Relaxed structures from a DFT study of a free-standing (100) film of 4 cation layers cut from polar orthorhombic (Pca21) ZrO2; polar axis c, with 2 × (O replaced by 2 F) on each face per 26 Å² cell

They can include metastable forms, forms that only their symmetry keeps from distorting, and reference structures, such as a clean host or a free molecule. Many lattices were held, and may come from another functional. Learned potentials proposed many of the starting structures, and made any amorphous part.

A film (8 F, 12 O and 8 Zr atoms), relaxed in r2SCAN+rVV10:
28
Lattice="5.0622 0 0 0 5.0847 0 0 0 25.7" pbc="T T F"
F 0.432 3.468 6.976
F 2.666 2.412 7.757
F 2.981 4.952 7.778
F 0.447 0.652 8.332
Zr 1.353 3.78 8.603
Zr 3.681 1.251 9.141
O 4.747 3.095 9.576
O 2.285 5.061 10.174
O 2.371 2.512 10.291
O 4.676 0.568 10.849
Zr 3.714 3.785 11.361
Zr 1.366 1.237 11.706
O 0.372 3.101 12.225
O 2.743 5.053 12.782
O 2.743 2.51 12.918
O 0.373 0.559 13.476
Zr 1.367 3.779 13.994
Zr 3.715 1.243 14.34
O 4.677 3.11 14.852
O 2.372 5.054 15.41
O 2.286 2.519 15.526
O 4.749 0.553 16.125
Zr 3.682 3.793 16.559
Zr 1.355 1.237 17.097
F 0.448 3.194 17.368
F 2.983 2.409 17.923
F 2.669 4.955 17.944
F 0.434 0.924 18.724
